Relaxed crystal structures

Lu3O4F (R-3m), relaxed in HSE06:
{"group": "R-3m", "cell": {"a": 3.672, "c": 27.357}, "sites": [["Lu", "3a", 0, 0, 0], ["Lu", "6c", 0, 0, 0.224], ["O", "6c", 0, 0, 0.1035], ["O", "6c", 0, 0, 0.3002], ["F", "3b", 0, 0, 0.5]]}

Lu4O5F2 (R-3m), relaxed in HSE06:
{"group": "R-3m", "cell": {"a": 3.655, "c": 36.039}, "sites": [["Lu", "6c", 0, 0, 0.3726], ["Lu", "6c", 0, 0, 0.2159], ["O", "3a", 0, 0, 0], ["O", "6c", 0, 0, 0.435], ["O", "6c", 0, 0, 0.2784], ["F", "6c", 0, 0, 0.1475]]}

LuOF (P21/c), relaxed in HSE06:
{"group": "P2_1/c", "cell": {"a": 5.505, "b": 5.412, "c": 5.509, "beta": 99.87}, "sites": [["Lu", "4e", 0.3069, 0.0249, 0.2132], ["O", "4e", 0.4625, 0.7528, 0.4898], ["F", "4e", 0.0549, 0.3203, 0.3498]]}

InHf2O5F (Imm2), relaxed in HSE06:
{"group": "Imm2", "cell": {"a": 10.902, "b": 3.594, "c": 5.131}, "sites": [["In", "2a", 0, 0, 0], ["Hf", "4c", 0.3229, 0, 0.0287], ["F", "2b", 0, 0.5, 0.304], ["O", "2b", 0, 0.5, 0.7761], ["O", "4c", 0.1605, 0, 0.2603], ["O", "4c", 0.1781, 0, 0.7519]]}

LuOF (Pca21), relaxed in HSE06:
{"group": "Pca2_1", "cell": {"a": 5.448, "b": 5.368, "c": 5.385}, "sites": [["Lu", "4a", 0.0211, 0.3017, 0.25], ["F", "4a", 0.3608, 0.0573, 0.1079], ["O", "4a", 0.2444, 0.5303, -0.0016]]}

LuOF (P21/m), relaxed in HSE06:
{"group": "P2_1/m", "cell": {"a": 5.693, "b": 3.625, "c": 4.081, "beta": 105.69}, "sites": [["Lu", "2e", 0.1931, 0.25, 0.32], ["O", "2e", 0.0437, 0.25, 0.7617], ["F", "2e", 0.5609, 0.25, 0.7267]]}
